Relaxed structures: R-3m CdCl2(0001) on Cmc21 K2S3(100)

12 cells of CdCl2(0001) on 2 of K2S3(100), with [1-210] along [001]; the film is strained by −1.1% and −4.3% in the plane and +3.2% along its normal. The learned potential PET-MAD placed the film on the substrate, for up to three pairs of terminations. DFT then relaxed up to 6 Å on each side of the interface, with the rest of the substrate held and the rest of the film rigid, and the same atoms of each slab alone.

The interface (48 Cd, 96 Cl, 40 K and 60 S atoms), relaxed in r2SCAN+rVV10:
244
Lattice="7.3464 0 0 0 19.7429 0 0 0 56" pbc="T T F"
S 6.411 2.922 7.295
S 2.736 6.957 7.293
S 6.411 12.794 7.295
S 2.736 16.828 7.293
K 1.833 4.072 8.644
K 5.508 5.798 8.645
K 1.833 13.943 8.644
K 5.508 15.67 8.645
S 5.129 2.711 8.898
S 1.448 7.155 8.891
S 5.129 12.582 8.898
S 1.448 17.026 8.891
K 0.076 0.631 9.134
K 3.741 9.236 9.147
K 0.076 10.503 9.134
K 3.741 19.107 9.147
S 6.176 3.322 10.607
S 2.492 6.549 10.607
S 6.176 13.194 10.607
S 2.492 16.42 10.607
S 2.518 1.7 10.864
S 6.189 8.175 10.86
S 2.518 11.572 10.864
S 6.189 18.047 10.86
S 1.316 2.064 12.543
K 3.693 4.239 12.534
K 0.023 5.631 12.535
S 4.992 7.804 12.541
S 1.316 11.936 12.543
K 3.693 14.11 12.534
K 0.023 15.503 12.535
S 4.992 17.675 12.541
K 5.321 1.024 12.576
K 1.644 8.848 12.579
K 5.321 10.895 12.576
K 1.644 18.72 12.579
S 2.488 1.582 14.21
S 6.161 8.29 14.21
S 2.488 11.453 14.21
S 6.161 18.161 14.21
S 6.161 3.354 14.52
S 2.488 6.518 14.52
S 6.161 13.225 14.52
S 2.488 16.389 14.52
K 7.337 0.734 16.183
S 4.983 2.903 16.183
K 1.631 3.902 16.183
K 5.304 5.969 16.183
S 1.31 6.968 16.183
K 3.664 9.138 16.183
K 7.337 10.605 16.183
S 4.983 12.775 16.183
K 1.631 13.774 16.183
K 5.304 15.841 16.183
S 1.31 16.84 16.183
K 3.664 19.009 16.183
S 6.161 3.354 17.847
S 2.488 6.518 17.847
S 6.161 13.225 17.847
S 2.488 16.389 17.847
S 2.488 1.582 18.156
S 6.161 8.29 18.156
S 2.488 11.453 18.156
S 6.161 18.161 18.156
K 5.315 1.017 19.786
S 1.293 2.041 19.816
K 3.674 4.2 19.811
K 0.002 5.647 19.806
S 4.975 7.818 19.817
K 1.64 8.844 19.779
K 5.311 10.902 19.791
S 1.306 11.924 19.822
K 3.68 14.091 19.808
K 0.007 15.507 19.811
S 4.979 17.681 19.82
K 1.63 18.702 19.789
S 2.513 1.649 21.483
S 6.207 8.193 21.478
S 2.543 11.56 21.485
S 6.218 18.029 21.485
S 6.197 3.339 21.671
S 2.521 6.501 21.654
S 6.187 13.248 21.707
S 2.513 16.341 21.703
K 3.741 19.05 23.131
K 3.784 9.222 23.241
K 0.095 10.503 23.159
K 0.103 0.607 23.299
S 5.179 2.72 23.397
S 1.53 7.102 23.4
S 5.107 12.58 23.375
S 1.402 16.984 23.361
K 1.949 4.027 23.694
K 5.633 5.805 23.672
K 1.833 13.926 23.758
K 5.495 15.649 23.764
S 2.87 6.808 24.941
S 6.484 3.032 24.965
S 6.393 12.722 24.983
S 2.663 16.852 24.99
Cl 1.946 1.372 27.734
Cl 0.136 4.696 27.781
Cl 3.793 4.653 27.784
Cl 5.61 7.97 27.818
Cl 0.131 11.194 27.846
Cl 3.756 11.231 27.776
Cl 1.929 14.499 27.815
Cl 5.579 14.605 27.801
Cl 0.089 17.838 27.815
Cl 5.599 1.293 27.85
Cl 1.891 8.013 27.908
Cl 3.826 17.836 27.88
Cd 0.102 2.491 29.224
Cd 5.61 12.373 29.196
Cd 3.78 2.477 29.277
Cd 1.956 5.78 29.284
Cd 5.62 5.768 29.277
Cd 3.767 9.074 29.331
Cd 1.938 12.342 29.333
Cd 3.761 15.646 29.337
Cd 0.098 15.651 29.29
Cd 1.944 18.946 29.272
Cd 0.085 9.058 29.429
Cd 5.629 18.924 29.422
Cl 1.937 3.582 30.743
Cl 0.151 0.34 30.787
Cl 3.74 0.324 30.808
Cl 5.631 3.585 30.753
Cl 0.091 6.841 30.817
Cl 3.79 6.87 30.784
Cl 5.582 10.221 30.792
Cl 3.798 13.448 30.771
Cl 0.067 13.465 30.761
Cl 5.627 16.734 30.839
Cl 1.923 16.763 30.784
Cl 1.957 10.199 30.854
Cl 0.104 2.434 33.781
Cl 3.777 2.434 33.781
Cl 1.94 5.724 33.781
Cl 5.613 5.724 33.781
Cl 0.104 9.015 33.781
Cl 3.777 9.015 33.781
Cl 1.94 12.305 33.781
Cl 5.613 12.305 33.781
Cl 0.104 15.596 33.781
Cl 3.777 15.596 33.781
Cl 1.94 18.886 33.781
Cl 5.613 18.886 33.781
Cd 0.103 0.255 35.276
Cd 3.777 0.255 35.276
Cd 1.94 3.545 35.276
Cd 5.613 3.545 35.276
Cd 0.103 6.835 35.276
Cd 3.777 6.835 35.276
Cd 1.94 10.126 35.276
Cd 5.613 10.126 35.276
Cd 0.103 13.416 35.276
Cd 3.777 13.416 35.276
Cd 1.94 16.707 35.276
Cd 5.613 16.707 35.276
Cl 1.94 1.366 36.77
Cl 5.614 1.366 36.77
Cl 0.104 4.656 36.77
Cl 3.777 4.656 36.77
Cl 1.94 7.947 36.77
Cl 5.614 7.947 36.77
Cl 0.104 11.237 36.77
Cl 3.777 11.237 36.77
Cl 1.94 14.528 36.77
Cl 5.614 14.528 36.77
Cl 0.104 17.818 36.77
Cl 3.777 17.818 36.77
Cl 0.104 0.24 39.757
Cl 3.777 0.24 39.757
Cl 1.94 3.531 39.757
Cl 5.613 3.531 39.757
Cl 0.104 6.821 39.757
Cl 3.777 6.821 39.757
Cl 1.94 10.112 39.757
Cl 5.613 10.112 39.757
Cl 0.104 13.402 39.757
Cl 3.777 13.402 39.757
Cl 1.94 16.693 39.757
Cl 5.613 16.693 39.757
Cd 1.94 1.351 41.253
Cd 5.613 1.351 41.253
Cd 0.103 4.642 41.253
Cd 3.777 4.642 41.253
Cd 1.94 7.932 41.253
Cd 5.613 7.932 41.253
Cd 0.103 11.223 41.253
Cd 3.777 11.223 41.253
Cd 1.94 14.513 41.253
Cd 5.613 14.513 41.253
Cd 0.103 17.804 41.253
Cd 3.777 17.804 41.253
Cl 0.104 2.463 42.747
Cl 3.777 2.463 42.747
Cl 1.94 5.753 42.747
Cl 5.614 5.753 42.747
Cl 0.104 9.044 42.747
Cl 3.777 9.044 42.747
Cl 1.94 12.334 42.747
Cl 5.614 12.334 42.747
Cl 0.104 15.625 42.747
Cl 3.777 15.625 42.747
Cl 1.94 18.915 42.747
Cl 5.614 18.915 42.747
Cl 1.933 1.304 45.764
Cl 5.606 1.304 45.764
Cl 0.097 4.594 45.764
Cl 3.77 4.594 45.764
Cl 1.933 7.885 45.764
Cl 5.606 7.885 45.764
Cl 0.097 11.175 45.764
Cl 3.77 11.175 45.764
Cl 1.933 14.466 45.764
Cl 5.606 14.466 45.764
Cl 0.097 17.756 45.764
Cl 3.77 17.756 45.764
Cd 0.1 2.418 47.252
Cd 3.773 2.418 47.252
Cd 1.937 5.708 47.252
Cd 5.61 5.708 47.252
Cd 0.1 8.999 47.252
Cd 3.773 8.999 47.252
Cd 1.937 12.289 47.252
Cd 5.61 12.289 47.252
Cd 0.1 15.58 47.252
Cd 3.773 15.58 47.252
Cd 1.937 18.87 47.252
Cd 5.61 18.87 47.252
Cl 0.1 0.235 48.749
Cl 3.773 0.235 48.749
Cl 1.936 3.526 48.749
Cl 5.609 3.526 48.749
Cl 0.1 6.816 48.749
Cl 3.773 6.816 48.749
Cl 1.936 10.107 48.749
Cl 5.609 10.107 48.749
Cl 0.1 13.397 48.749
Cl 3.773 13.397 48.749
Cl 1.936 16.688 48.749
Cl 5.609 16.688 48.749

The strained slab of R-3m CdCl2(0001) alone (48 Cd and 96 Cl atoms), relaxed in r2SCAN+rVV10:
144
Lattice="7.3464 0 0 0 19.7429 0 0 0 34.56" pbc="T T F"
Cl 1.948 1.36 6.801
Cl 5.621 1.36 6.801
Cl 0.111 4.651 6.801
Cl 3.784 4.651 6.801
Cl 1.948 7.941 6.801
Cl 5.621 7.941 6.801
Cl 0.111 11.232 6.801
Cl 3.784 11.232 6.801
Cl 1.948 14.522 6.801
Cl 5.621 14.522 6.801
Cl 0.111 17.812 6.801
Cl 3.784 17.812 6.801
Cd 0.112 2.471 8.3
Cd 3.785 2.471 8.3
Cd 1.948 5.761 8.3
Cd 5.622 5.761 8.3
Cd 0.112 9.052 8.3
Cd 3.785 9.052 8.3
Cd 1.948 12.342 8.3
Cd 5.622 12.342 8.3
Cd 0.112 15.633 8.3
Cd 3.785 15.633 8.3
Cd 1.948 18.923 8.3
Cd 5.622 18.923 8.3
Cl 0.113 0.291 9.79
Cl 3.786 0.291 9.79
Cl 1.95 3.582 9.79
Cl 5.623 3.582 9.79
Cl 0.113 6.872 9.79
Cl 3.786 6.872 9.79
Cl 1.95 10.163 9.79
Cl 5.623 10.163 9.79
Cl 0.113 13.453 9.79
Cl 3.786 13.453 9.79
Cl 1.95 16.744 9.79
Cl 5.623 16.744 9.79
Cl 0.115 2.437 12.791
Cl 3.788 2.437 12.791
Cl 1.951 5.727 12.791
Cl 5.624 5.727 12.791
Cl 0.115 9.018 12.791
Cl 3.788 9.018 12.791
Cl 1.951 12.308 12.791
Cl 5.624 12.308 12.791
Cl 0.115 15.599 12.791
Cl 3.788 15.599 12.791
Cl 1.951 18.889 12.791
Cl 5.624 18.889 12.791
Cd 0.114 0.258 14.286
Cd 3.788 0.258 14.286
Cd 1.951 3.548 14.286
Cd 5.624 3.548 14.286
Cd 0.114 6.838 14.286
Cd 3.788 6.838 14.286
Cd 1.951 10.129 14.286
Cd 5.624 10.129 14.286
Cd 0.114 13.419 14.286
Cd 3.788 13.419 14.286
Cd 1.951 16.71 14.286
Cd 5.624 16.71 14.286
Cl 1.951 1.369 15.781
Cl 5.625 1.369 15.781
Cl 0.115 4.659 15.781
Cl 3.788 4.659 15.781
Cl 1.951 7.95 15.781
Cl 5.625 7.95 15.781
Cl 0.115 11.24 15.781
Cl 3.788 11.24 15.781
Cl 1.951 14.531 15.781
Cl 5.625 14.531 15.781
Cl 0.115 17.821 15.781
Cl 3.788 17.821 15.781
Cl 0.115 0.243 18.768
Cl 3.788 0.243 18.768
Cl 1.951 3.534 18.768
Cl 5.624 3.534 18.768
Cl 0.115 6.824 18.768
Cl 3.788 6.824 18.768
Cl 1.951 10.114 18.768
Cl 5.624 10.114 18.768
Cl 0.115 13.405 18.768
Cl 3.788 13.405 18.768
Cl 1.951 16.695 18.768
Cl 5.624 16.695 18.768
Cd 1.951 1.354 20.263
Cd 5.624 1.354 20.263
Cd 0.114 4.645 20.263
Cd 3.788 4.645 20.263
Cd 1.951 7.935 20.263
Cd 5.624 7.935 20.263
Cd 0.114 11.226 20.263
Cd 3.788 11.226 20.263
Cd 1.951 14.516 20.263
Cd 5.624 14.516 20.263
Cd 0.114 17.807 20.263
Cd 3.788 17.807 20.263
Cl 0.115 2.466 21.757
Cl 3.788 2.466 21.757
Cl 1.951 5.756 21.757
Cl 5.625 5.756 21.757
Cl 0.115 9.046 21.757
Cl 3.788 9.046 21.757
Cl 1.951 12.337 21.757
Cl 5.625 12.337 21.757
Cl 0.115 15.627 21.757
Cl 3.788 15.627 21.757
Cl 1.951 18.918 21.757
Cl 5.625 18.918 21.757
Cl 1.944 1.307 24.774
Cl 5.617 1.307 24.774
Cl 0.108 4.597 24.774
Cl 3.781 4.597 24.774
Cl 1.944 7.888 24.774
Cl 5.617 7.888 24.774
Cl 0.108 11.178 24.774
Cl 3.781 11.178 24.774
Cl 1.944 14.468 24.774
Cl 5.617 14.468 24.774
Cl 0.108 17.759 24.774
Cl 3.781 17.759 24.774
Cd 0.111 2.421 26.262
Cd 3.784 2.421 26.262
Cd 1.947 5.711 26.262
Cd 5.621 5.711 26.262
Cd 0.111 9.002 26.262
Cd 3.784 9.002 26.262
Cd 1.947 12.292 26.262
Cd 5.621 12.292 26.262
Cd 0.111 15.583 26.262
Cd 3.784 15.583 26.262
Cd 1.947 18.873 26.262
Cd 5.621 18.873 26.262
Cl 0.11 0.238 27.759
Cl 3.784 0.238 27.759
Cl 1.947 3.529 27.759
Cl 5.62 3.529 27.759
Cl 0.11 6.819 27.759
Cl 3.784 6.819 27.759
Cl 1.947 10.11 27.759
Cl 5.62 10.11 27.759
Cl 0.11 13.4 27.759
Cl 3.784 13.4 27.759
Cl 1.947 16.691 27.759
Cl 5.62 16.691 27.759
